Relaxed surfaces of HfN6Mg2Zr3 (P63/mmc)

Miller indices refer to the conventional cell with roughly a = 3.2 Å, c = 31.3 Å. A slab's termination, or an adsorbate's site, needn't be the most stable one. Unless it was free, the lattice is the bulk crystal's, which may come from another functional.

A (0001) slab (4 Hf, 8 Mg, 24 N and 12 Zr atoms), relaxed in r2SCAN with the first 34 atoms held:
48
Lattice="3.2035 0 0 0 5.5486 0 0 0 46.2653" pbc="T T F"
Mg 0 1.85 12.598
Mg 1.602 4.624 12.598
N 0 0 13.938
N 1.602 2.774 13.938
Zr 1.602 0.925 15.168
Zr 0 3.699 15.168
N 0 1.85 16.439
N 1.602 4.624 16.439
Zr 0 0 17.865
Zr 1.602 2.774 17.865
N 0 1.85 19.291
N 1.602 4.624 19.291
Zr 1.602 0.925 20.562
Zr 0 3.699 20.562
N 0 0 21.792
N 1.602 2.774 21.792
Mg 0 1.85 23.133
Mg 1.602 4.624 23.133
N 1.602 0.925 24.475
N 0 3.699 24.475
Hf 0 0 25.682
Hf 1.602 2.774 25.682
N 0 1.85 26.888
N 1.602 4.624 26.888
Mg 1.602 0.925 28.23
Mg 0 3.699 28.23
N 0 0 29.571
N 1.602 2.774 29.571
Zr 0 1.85 30.801
Zr 1.602 4.624 30.801
N 1.602 0.925 32.072
N 0 3.699 32.072
Zr 0 0 33.498
Zr 1.602 2.774 33.498
Mg 1.602 0.828 7.856
N 0 1.761 8.79
N 1.602 4.701 8.985
Hf 1.602 2.865 9.931
Hf 0 5.546 10.166
N 0 3.662 11.243
N 1.602 0.947 11.335
N 1.602 0.954 34.936
N 0 3.659 34.887
Zr 1.602 4.64 36.137
Zr 0 1.794 36.382
N 0 5.476 37.291
N 1.602 2.861 37.483
Mg 0 3.82 38.546

A (0001) slab (2 Hf, 4 Mg, 12 N and 6 Zr atoms), relaxed in r2SCAN with the first 16 atoms held:
24
Lattice="3.2035 0 0 -1.6018 2.7743 0 0 0 44.9247" pbc="T T F"
Mg 0 1.85 12.598
N 0 0 13.938
Zr 1.602 0.925 15.168
N 0 1.85 16.439
Zr 0 0 17.865
N 0 1.85 19.291
Zr 1.602 0.925 20.562
N 0 0 21.792
Mg 0 1.85 23.133
N 1.602 0.925 24.475
Hf 0 0 25.682
N 0 1.85 26.888
Mg 1.602 0.925 28.23
N 0 0 29.571
Zr 0 1.85 30.801
N 1.602 0.925 32.072
Mg 1.602 0.925 7.512
N 0 1.85 8.791
Hf 0 0 10.053
N 1.602 0.925 11.238
Zr 0 0 33.547
N 1.602 0.925 34.797
Zr 0 1.85 36.468
N 0 0 37.259

A (10-18) slab (10 Hf, 20 Mg, 60 N and 30 Zr atoms), relaxed in r2SCAN:
120
Lattice="3.2035 0 0 0 38.3421 0 0 0 28.5952" pbc="T T F"
N 0 4.881 8.217
N 1.602 34.1 8.521
Zr 1.602 3.777 8.97
N 0 27.433 9.203
Mg 1.602 32.213 9.274
Hf 0 34.724 9.531
N 1.602 23.851 9.609
Zr 0 6.345 9.715
N 1.602 1.712 9.804
N 1.602 8.076 9.792
N 1.602 11.161 9.792
N 1.602 17.427 9.776
Mg 0 18.998 9.822
N 1.602 20.744 9.764
Zr 0 22.256 9.783
Zr 0 25.469 9.814
Zr 0 9.71 9.86
Mg 0 12.752 9.858
N 1.602 14.424 9.877
Hf 0 15.986 9.881
Zr 1.602 28.215 10.268
N 0 4.098 10.645
N 0 32.908 10.676
Mg 1.602 37.656 10.751
Zr 0 2.003 11.116
N 1.602 35.557 11.195
N 1.602 26.164 11.269
Mg 0 30.852 11.478
N 0 22.231 11.9
N 0 9.582 11.965
Hf 1.602 14.306 12.02
N 0 15.862 11.97
Mg 1.602 17.491 12.046
N 0 19.101 12.042
Zr 1.602 20.623 11.993
Zr 1.602 23.929 12.028
N 0 28.732 11.961
N 0 38.253 12.039
Zr 1.602 4.776 12.059
N 0 6.477 12.053
Zr 1.602 8.005 12.064
Mg 1.602 11.187 12.066
N 0 12.818 12.11
Hf 1.602 33.585 12.056
N 1.602 2.541 12.773
Zr 0 26.744 12.771
Mg 0 36.108 12.751
N 1.602 31.434 12.868
Zr 1.602 0.446 13.546
Mg 1.602 29.282 13.513
N 0 33.978 13.502
N 0 24.557 13.583
N 1.602 20.623 14.201
N 1.602 27.145 14.248
Zr 0 3.184 14.341
Zr 0 6.418 14.317
N 1.602 8.005 14.279
Mg 0 9.595 14.326
N 1.602 11.221 14.342
Hf 0 12.747 14.298
N 1.602 14.274 14.253
Mg 0 15.899 14.269
N 1.602 17.49 14.316
Zr 0 19.077 14.278
Zr 0 22.311 14.254
Hf 0 31.918 14.298
N 1.602 36.692 14.347
N 1.602 4.871 14.394
N 0 0.937 15.012
Zr 1.602 25.048 15.049
N 0 29.858 15.093
Mg 1.602 34.554 15.082
N 1.602 32.403 15.727
N 1.602 22.953 15.822
Mg 0 27.729 15.845
Zr 0 37.092 15.824
Mg 1.602 8.004 16.55
N 0 12.676 16.485
Mg 1.602 14.308 16.529
Zr 1.602 17.49 16.531
N 0 19.017 16.543
Zr 1.602 20.718 16.536
Hf 1.602 30.252 16.539
Zr 1.602 1.566 16.567
Zr 1.602 4.872 16.602
N 0 6.394 16.553
N 0 9.632 16.625
Hf 1.602 11.189 16.575
N 0 15.913 16.63
N 0 25.583 16.557
N 0 35.105 16.634
N 0 3.264 16.695
Mg 0 32.985 17.117
N 1.602 37.673 17.326
N 1.602 28.28 17.4
Zr 0 23.492 17.479
Mg 1.602 26.181 17.844
N 0 30.929 17.92
N 0 21.397 17.951
Zr 1.602 35.622 18.327
Hf 0 9.509 18.714
N 1.602 11.071 18.719
Mg 0 12.743 18.737
Zr 0 15.785 18.735
Zr 0 0.025 18.781
Zr 0 3.239 18.812
N 1.602 4.751 18.831
Mg 0 6.496 18.773
N 1.602 8.068 18.819
N 1.602 14.334 18.803
N 1.602 17.419 18.804
N 1.602 23.782 18.791
Zr 0 19.15 18.88
N 1.602 1.643 18.986
Hf 0 29.112 19.064
Mg 1.602 31.624 19.322
N 0 36.404 19.393
Zr 1.602 21.718 19.625
N 1.602 29.736 20.074
N 0 20.614 20.379

A (11-23) slab (14 Hf, 28 Mg, 84 N and 42 Zr atoms), relaxed in r2SCAN with the first 66 atoms held:
168
Lattice="5.5486 0 0 2.7743 31.6324 0 0 0 26.6701" pbc="T T F"
N 4.624 21.037 11.233
N 7.398 31.609 11.237
N 5.549 10.634 11.254
Mg 0.925 1.303 11.441
Zr 2.774 22.447 11.449
Mg 3.699 11.959 11.458
N 2.774 2.628 11.644
N 1.85 13.285 11.662
N 4.624 23.856 11.666
Zr 4.624 3.843 11.831
Hf 5.549 14.478 11.845
Zr 6.473 25.113 11.859
N 0.925 5.099 12.024
N 3.699 15.671 12.028
N 2.774 26.328 12.046
Zr 2.774 6.509 12.241
Mg 1.85 16.997 12.232
Mg 4.624 27.653 12.249
N 5.549 18.322 12.436
N 0.925 7.919 12.458
N 6.473 28.98 12.453
Zr 3.699 19.538 12.623
Hf 2.774 30.172 12.637
Zr 4.624 9.175 12.651
N 2.774 10.39 12.837
N 1.85 20.794 12.816
N 4.624 31.365 12.82
Mg 3.699 1.059 13.024
Mg 6.473 11.715 13.041
Zr 5.549 22.204 13.032
N 5.549 2.384 13.228
N 4.624 13.042 13.245
N 7.398 23.613 13.249
Zr 1.85 3.6 13.414
Hf 2.774 14.235 13.428
Zr 3.699 24.869 13.442
N 3.699 4.856 13.607
N 6.473 15.428 13.612
N 5.549 26.085 13.629
Zr 5.549 6.266 13.824
Mg 4.624 16.754 13.815
Mg 7.398 27.41 13.833
N 3.699 7.675 14.041
N 2.774 18.079 14.019
N 3.699 28.736 14.036
Zr 1.85 8.932 14.234
Zr 6.473 19.294 14.206
Hf 5.549 29.929 14.22
N 5.549 10.147 14.421
N 4.624 20.551 14.399
N 7.398 31.122 14.403
Mg 0.925 0.816 14.607
Mg 3.699 11.472 14.624
Zr 2.774 21.96 14.616
N 2.774 2.141 14.811
N 1.85 12.798 14.828
N 4.624 23.37 14.832
Zr 4.624 3.356 14.997
Hf 5.549 13.991 15.011
Zr 6.473 24.626 15.025
N 0.925 4.613 15.191
N 3.699 15.184 15.195
N 2.774 25.841 15.212
Zr 2.774 6.022 15.407
Mg 1.85 16.511 15.399
Mg 4.624 27.167 15.416
Mg 7.882 28.253 7.565
N 2.559 19.041 7.82
N 3.894 29.593 7.872
Zr 6.443 20.123 7.962
Hf 5.655 30.749 8.033
N 4.606 0.376 8.162
N 4.643 21.471 8.203
Zr 3.194 22.902 8.301
Mg 3.298 12.352 8.404
Mg 0.892 1.693 8.47
N 2.81 3.131 8.552
N 1.725 13.671 8.634
N 4.691 24.327 8.612
Zr 4.496 4.334 8.723
Zr 6.481 25.583 8.74
Hf 5.512 14.849 8.803
N 0.834 5.572 8.97
N 3.821 16.063 8.97
N 2.722 26.819 8.981
Zr 2.322 6.988 9.067
Mg 2.103 17.45 9.078
Mg 4.61 28.169 9.235
N 5.603 18.86 9.306
Zr 3.658 19.896 9.288
N 6.509 29.446 9.311
N 0.861 8.421 9.417
Hf 2.834 30.641 9.355
N 7.405 21.276 9.522
N 1.913 0.198 9.581
Zr 4.636 9.662 9.557
Mg 3.708 1.522 9.768
N 2.858 10.887 9.775
Zr 5.588 22.675 9.865
N 5.492 2.894 9.964
Mg 6.537 12.247 10
N 7.418 24.119 9.973
Zr 1.821 4.048 10.137
N 4.64 13.495 10.066
Hf 2.766 14.739 10.136
Zr 3.684 25.391 10.188
N 3.657 5.341 10.347
N 6.451 15.896 10.352
N 5.59 26.562 10.357
Zr 5.485 6.759 10.646
Mg 4.654 17.205 10.594
Mg 7.442 27.891 10.683
N 3.679 8.192 10.778
N 2.776 18.548 10.879
N 3.743 29.203 10.928
Zr 1.88 9.474 11
Zr 6.467 19.764 11.06
Hf 5.582 30.427 11.118
N 0.907 7.427 15.6
N 5.574 17.842 15.709
N 6.473 28.486 15.677
Zr 4.625 8.715 15.799
Zr 3.674 19.003 15.874
Hf 2.793 29.65 15.932
N 2.768 9.921 15.975
N 4.665 30.883 16.038
N 1.864 20.285 16.089
Zr 5.585 21.724 16.201
Mg 3.698 0.562 16.251
Mg 6.444 11.264 16.261
N 5.487 1.907 16.487
N 4.648 12.572 16.503
N 7.406 23.122 16.545
Zr 1.817 3.066 16.674
Hf 2.785 13.728 16.721
N 6.462 14.971 16.796
Zr 3.669 24.491 16.79
N 5.611 25.529 16.772
N 3.662 4.355 16.857
Mg 4.564 16.225 16.866
Zr 5.497 5.798 16.99
Mg 7.682 26.924 16.995
N 2.697 17.587 17.097
N 3.858 28.299 17.077
Hf 5.579 29.453 17.241
N 3.69 7.2 17.321
Zr 6.468 18.829 17.323
N 5.489 9.609 17.549
N 4.68 20.072 17.45
N 7.349 30.642 17.478
Mg 0.855 0.335 17.56
Zr 1.885 8.569 17.571
Mg 3.443 11.016 17.781
Zr 3.187 21.493 17.766
N 2.802 1.716 17.915
N 1.731 12.403 17.886
N 4.645 22.918 17.87
Zr 4.494 2.911 18.103
Hf 5.589 13.616 18.053
Zr 6.45 24.263 18.116
N 0.827 4.159 18.245
N 3.828 14.794 18.226
N 2.567 25.343 18.263
Mg 2.258 16.112 18.451
Zr 2.327 5.549 18.563
N 0.895 7.005 18.652
Zr 4.646 8.337 18.89
N 2.982 9.423 19.035

A (0001) slab (8 Hf, 16 Mg, 48 N and 24 Zr atoms), relaxed in r2SCAN with the first 68 atoms held:
96
Lattice="6.407 0 0 -3.2035 5.5486 0 0 0 46.2653" pbc="T T F"
Mg 0 1.85 12.598
Mg 3.204 1.85 12.598
Mg -1.602 4.624 12.598
Mg 1.602 4.624 12.598
N 0 0 13.938
N 3.204 0 13.938
N -1.602 2.774 13.938
N 1.602 2.774 13.938
Zr 1.602 0.925 15.168
Zr 4.805 0.925 15.168
Zr 0 3.699 15.168
Zr 3.204 3.699 15.168
N 0 1.85 16.439
N 3.204 1.85 16.439
N -1.602 4.624 16.439
N 1.602 4.624 16.439
Zr 0 0 17.865
Zr 3.204 0 17.865
Zr -1.602 2.774 17.865
Zr 1.602 2.774 17.865
N 0 1.85 19.291
N 3.204 1.85 19.291
N -1.602 4.624 19.291
N 1.602 4.624 19.291
Zr 1.602 0.925 20.562
Zr 4.805 0.925 20.562
Zr 0 3.699 20.562
Zr 3.204 3.699 20.562
N 0 0 21.792
N 3.204 0 21.792
N -1.602 2.774 21.792
N 1.602 2.774 21.792
Mg 0 1.85 23.133
Mg 3.204 1.85 23.133
Mg -1.602 4.624 23.133
Mg 1.602 4.624 23.133
N 1.602 0.925 24.475
N 4.805 0.925 24.475
N 0 3.699 24.475
N 3.204 3.699 24.475
Hf 0 0 25.682
Hf 3.204 0 25.682
Hf -1.602 2.774 25.682
Hf 1.602 2.774 25.682
N 0 1.85 26.888
N 3.204 1.85 26.888
N -1.602 4.624 26.888
N 1.602 4.624 26.888
Mg 1.602 0.925 28.23
Mg 4.805 0.925 28.23
Mg 0 3.699 28.23
Mg 3.204 3.699 28.23
N 0 0 29.571
N 3.204 0 29.571
N -1.602 2.774 29.571
N 1.602 2.774 29.571
Zr 0 1.85 30.801
Zr 3.204 1.85 30.801
Zr -1.602 4.624 30.801
Zr 1.602 4.624 30.801
N 1.602 0.925 32.072
N 4.805 0.925 32.072
N 0 3.699 32.072
N 3.204 3.699 32.072
Zr 0 0 33.498
Zr 3.204 0 33.498
Zr -1.602 2.774 33.498
Zr 1.602 2.774 33.498
Mg 1.73 0.851 7.646
Mg 4.677 0.851 7.646
Mg 0 3.847 7.646
N 0 1.85 8.629
N 3.204 1.79 8.907
N -1.55 4.654 8.907
N 1.55 4.654 8.907
Hf 1.634 2.793 10.002
Hf 4.773 2.793 10.002
Hf 3.204 5.512 10.002
Hf 3.204 0 10.19
N 3.204 3.699 11.216
N 1.573 0.941 11.27
N 4.834 0.941 11.27
N 0 3.666 11.27
N 3.204 3.699 34.831
N 1.573 0.942 34.897
N 4.834 0.942 34.897
N 0 3.665 34.897
Zr 3.204 1.807 36.255
Zr -1.565 4.645 36.255
Zr 1.565 4.645 36.255
Zr 0 1.85 36.585
N 3.204 0 37.189
N 1.677 2.818 37.385
N 4.73 2.818 37.385
N 3.204 5.462 37.385
Mg 3.204 3.699 38.44
